Relaxed structures from a DFT study of an interstitial O2 molecule in amorphous In2O3

They can include metastable forms and reference structures, such as a clean host or a free molecule. Learned potentials proposed many of the starting structures, and made any amorphous part.

A periodic cell (In72O110, charge -2), relaxed in HSE06:
182
Lattice="13.5936 0 0 0 13.5936 0 0 0 13.5936" pbc="T T T"
O 9.827 4.388 -0.001
O 3.627 2.873 0.166
O 3.472 11.553 0.187
In 10.857 8.899 0.253
O 0.081 12.427 0.362
In 11.604 12.959 0.356
In 7.393 10.095 0.528
O 8.329 11.853 0.453
O 4.049 8.629 0.625
O 12.786 4.622 0.677
O 1.15 6.686 0.659
O 12.051 1.453 0.945
In 5.616 7.225 0.919
O 9.625 0.371 0.968
O 5.683 0.485 1.04
In 7.937 4.765 0.993
O 11.835 7.084 1.04
In 4.648 4.395 1.239
O 12.964 9.568 1.341
In 10.946 5.287 1.541
In 2.52 9.855 1.512
O 2.544 0.188 1.577
In 0.424 0.855 1.597
In 1.11 4.748 1.68
O 7.034 8.517 1.779
In 4.43 12.489 1.814
O 1.252 2.758 1.851
In 10.168 2.088 1.982
O 8.231 2.891 2.043
O 6.23 5.55 2.12
O 9.165 6.168 2.122
O 10.092 9.46 2.12
In 13.519 7.678 2.196
O 6.039 11.02 2.187
O 3.051 5.198 2.328
In 9.084 12.312 2.281
In 3.129 2.011 2.393
O 11.197 12.189 2.442
In 6.653 1.648 2.503
O 4.981 2.811 2.692
O 11.045 3.738 2.908
In 8.836 8.001 2.966
O 1.735 8.525 3
In 11.881 10.208 2.973
O 3.184 11.079 2.968
O 4.646 7.481 3.278
O 7.866 0.147 3.378
O 0.539 5.912 3.351
In 5.763 9.239 3.449
O 13.503 0.664 3.536
In 2.773 6.72 3.799
O 8.407 11.077 3.82
O 4.814 13.231 3.772
O 12.606 8.437 3.991
O 10.511 1.25 4.09
In 6.567 12.138 4.053
In 6.135 6.079 4.212
In 11.939 13.126 4.217
O 7.217 7.95 4.325
O 2.566 2.308 4.367
O 13.087 11.192 4.443
In 11.362 3.058 4.79
O 9.827 8.547 4.824
In 0.874 9.193 4.86
In 3.556 11.851 4.869
O 5.413 10.571 4.997
O 5.676 4.233 5.078
O 8.065 5.567 5.117
In 0.89 1.462 5.233
In 8.897 0.41 5.304
O 13.328 3.278 5.291
In 0.644 5.119 5.281
O 2.714 5.074 5.394
In 3.963 3.243 5.532
In 9.381 10.503 5.575
O 10.375 12.388 5.561
O 2.011 13.178 5.578
O 7.532 1.955 5.687
O 1.802 7.475 5.669
In 11.563 7.97 5.863
O 2.1 10.53 5.942
O 5.018 6.882 6.044
O 12.836 0.11 6.071
In 7.426 3.961 6.146
O 7.178 12.698 6.062
In 8.327 7.362 6.169
In 0.464 11.902 6.215
O 4.506 1.406 6.369
O 12.943 6.203 6.443
O 10.488 3.666 6.506
O 13.143 9.167 6.621
O 7.853 9.571 6.675
O 10.343 6.703 6.885
O 6.181 6.829 6.908
O 4.35 12.07 6.948
In 6.306 0.812 6.966
In 6.225 10.906 7.024
In 3.488 5.947 7.238
In 3.045 0.252 7.333
O 9.424 0.629 7.347
O 1.497 1.721 7.28
O 10.488 9.854 7.285
In 11.37 13.289 7.499
O 4.088 3.99 7.567
In 0.612 7.612 7.582
In 11.534 5.155 7.669
In 3.171 10.458 7.873
O 12.99 11.77 8.014
In 9.76 2.615 8.195
O 7.813 3.721 8.179
O 5.063 9.624 8.211
O 8.171 7.333 8.301
O 11.698 1.634 8.436
O 1.682 6.131 8.573
O 1.834 9.08 8.634
In 8.838 9.421 8.602
In 12.145 9.928 8.577
In 0.165 2.207 8.728
O 13.158 4.186 8.739
O 7.58 11.381 8.7
O 2.242 12.255 8.663
In 6.011 7.793 8.848
O 6.852 0.809 8.928
O 4.22 6.807 8.963
O 12.575 7.923 8.989
O 3.936 0.934 9.095
O 10.254 4.505 9.232
In 8.579 13.199 9.159
In 3.921 2.97 9.275
In 8.345 5.505 9.345
O 10.644 12.618 9.371
In 2.608 7.649 9.905
In 0.48 12.304 9.877
O 9.278 1.526 10.009
O 10.437 9.552 10.032
O 2.029 3.167 10.117
O 7.375 9.027 10.126
O 13.458 0.667 10.153
In 7.302 2.352 10.327
In 0.686 4.982 10.29
O 6.661 6.402 10.42
In 3.573 13.043 10.417
In 11.343 1.017 10.503
In 11.366 7.611 10.615
In 6.766 10.93 10.681
O 5.334 3.247 10.809
O 12.819 10.904 10.758
O 4.79 11.475 10.792
O 9.569 6.612 10.958
O 8.109 4.144 11.062
O 8.477 12.09 11.135
O 12.189 5.691 11.237
In 10.642 11.361 11.156
O 1.414 6.684 11.394
O 3.691 8.426 11.437
O 1.931 12.125 11.374
In 10.266 4.491 11.492
O 11.497 2.782 11.603
In 7.925 7.714 11.73
In 6.089 5.009 11.879
O 7.073 1.096 12.031
O 3.564 0.798 12.069
O 10.703 13.371 12.085
In 2.267 2.601 12.19
O 0.808 4.113 12.279
O 12.312 8.367 12.332
In 4.124 10.168 12.381
O 6.212 9.891 12.484
In 8.566 13.484 12.751
In 13.194 6.39 12.891
In 13.408 10.319 12.854
O 0.828 1.338 13.033
In 5.318 1.747 12.982
In 2.755 7.346 13.001
O 8.945 8.963 13.025
In 12.872 2.863 13.103
O 11.315 10.93 13.13
O 4.39 5.921 13.231
O 7.14 6.408 13.193
In 2.034 13.085 13.179
O 1.66 9.466 13.251
O 6.284 3.681 13.546
